Relaxed structures from a DFT study of a free-standing (111) film of 5 cation layers cut from polar orthorhombic (Pca21) Hf0.5Zr0.5O2; polar axis c, Hf and Zr in alternate planes, at +3% biaxial strain, bare

They can include metastable forms, forms that only their symmetry keeps from distorting, and reference structures, such as a clean host or a free molecule. Many lattices were held, and may come from another functional. Learned potentials proposed many of the starting structures, and made any amorphous part.

A bulk crystal (2 Hf, 8 O and 2 Zr atoms), relaxed in r2SCAN+rVV10 with the lattice of the film's plane held:
12
Lattice="7.3561 0 0 3.6477 6.5459 0 3.6749 2.0713 2.874" pbc="T T T"
O 4.905 2.747 0.495
O 9.043 2.193 0.569
O 7.444 5.32 0.904
Zr 3.614 1.154 1.373
Zr 5.536 4.464 1.371
O 10.863 5.281 1.438
Hf 9.131 4.133 1.476
Hf 11.094 7.487 1.603
O 7.248 2.977 2.167
O 12.95 6.63 2.173
O 9.061 7.311 2.247
O 10.438 2.825 2.567

A film (10 Hf, 40 O and 10 Zr atoms), relaxed in r2SCAN+rVV10:
60
Lattice="7.3561 0 0 3.6477 6.5459 0 0 0 27.3" pbc="T T F"
O 3.669 2.157 7.011
O 4.713 6.486 6.987
O 9.018 5.871 7.104
O 7.14 2.583 7.505
Hf 5.318 1.329 7.834
Zr 1.875 1.551 7.783
Hf 7.514 4.638 8.063
Zr 3.562 5.16 8.066
O 9.327 3.714 8.53
O 5.453 4.448 8.544
O 3.542 0.135 8.66
O 6.764 0.266 9.047
O 4.895 2.052 9.701
O 1.696 1.485 9.85
O 7.49 4.533 10.109
O 3.554 4.634 10.399
Zr 5.544 3.756 10.597
Zr 3.654 0.472 10.732
Hf 9.186 3.407 10.723
Hf 7.49 0.329 10.949
O 5.611 5.916 11.38
O 5.476 0.031 11.463
O 7.288 2.307 11.492
O 3.227 2.236 11.75
O 8.721 4.123 12.594
O 5.386 3.652 12.684
O 0.131 0.103 13.045
O 3.582 0.134 13.365
Zr 9.218 5.853 13.518
Zr 7.338 2.593 13.643
Hf 5.488 5.543 13.605
Hf 3.824 2.424 13.72
O 5.619 1.501 14.2
O 1.831 2.059 14.233
O 3.617 4.377 14.371
O 6.931 4.346 14.629
O 5.039 6.16 15.514
O 9.119 5.761 15.584
O 3.835 2.251 15.865
O 7.295 2.197 16.082
Zr 1.948 1.396 16.287
Hf 5.531 1.152 16.46
Zr 3.673 4.67 16.528
Hf 7.533 4.571 16.599
O 9.28 3.564 17.043
O 5.573 4.136 17.156
O 7.32 6.532 17.176
O 10.563 6.441 17.509
O 1.724 1.274 18.298
O 5.091 1.797 18.349
O 7.559 4.43 18.756
O 3.6 4.238 18.875
Hf 1.837 3.051 19.21
Zr 5.645 3.637 19.163
Zr 3.734 0.294 19.342
Hf 7.394 0.148 19.437
O 7.327 2.174 19.945
O 5.502 5.714 19.912
O 9.187 6.288 20.093
O 3.128 1.941 20.313

A film (10 Hf, 40 O and 10 Zr atoms), relaxed in r2SCAN+rVV10:
60
Lattice="7.3561 0 0 3.6477 6.5459 0 0 0 27.4" pbc="T T F"
O 9.132 5.382 6.999
O 3.693 2.308 7.109
O 4.826 6.388 7.16
O 7.341 2.564 7.478
Zr 1.946 1.532 7.845
Zr 3.467 5.166 8.043
Hf 5.402 1.895 8.071
Hf 7.616 4.592 8.101
O 5.491 4.044 8.462
O 3.655 0.149 8.624
O 9.324 3.643 8.786
O 6.59 0.32 9.022
O 1.67 1.369 9.885
O 4.812 2.112 9.95
O 7.452 4.625 10.187
O 3.595 4.711 10.439
Zr 3.65 0.41 10.698
Zr 5.545 3.861 10.737
Hf 9.121 3.327 10.846
Hf 7.429 0.29 10.964
O 7.291 2.319 11.513
O 5.606 5.925 11.489
O 5.434 0.04 11.55
O 3.114 2.169 11.851
O 8.653 4.137 12.683
O 5.349 3.621 12.759
O 0.103 0.108 13.078
O 3.545 0.125 13.569
Zr 9.201 5.854 13.603
Zr 7.302 2.578 13.722
Hf 5.448 5.543 13.707
Hf 3.78 2.377 13.794
O 5.598 1.481 14.283
O 1.781 2.069 14.337
O 3.575 4.362 14.426
O 6.845 4.301 14.728
O 4.953 6.16 15.59
O 9.079 5.721 15.666
O 3.804 2.247 15.943
O 7.249 2.18 16.195
Zr 1.919 1.376 16.38
Hf 5.49 1.124 16.547
Zr 3.621 4.64 16.591
Hf 7.489 4.534 16.686
O 9.243 3.532 17.136
O 5.517 4.136 17.246
O 7.266 6.507 17.24
O 10.501 6.402 17.599
O 1.676 1.239 18.382
O 5.028 1.778 18.424
O 7.512 4.405 18.836
O 3.546 4.219 18.993
Zr 5.589 3.615 19.247
Hf 1.784 3.017 19.302
Zr 3.682 0.264 19.424
Hf 7.344 0.105 19.521
O 7.276 2.142 20.022
O 5.46 5.685 20
O 9.133 6.27 20.18
O 3.072 1.903 20.401
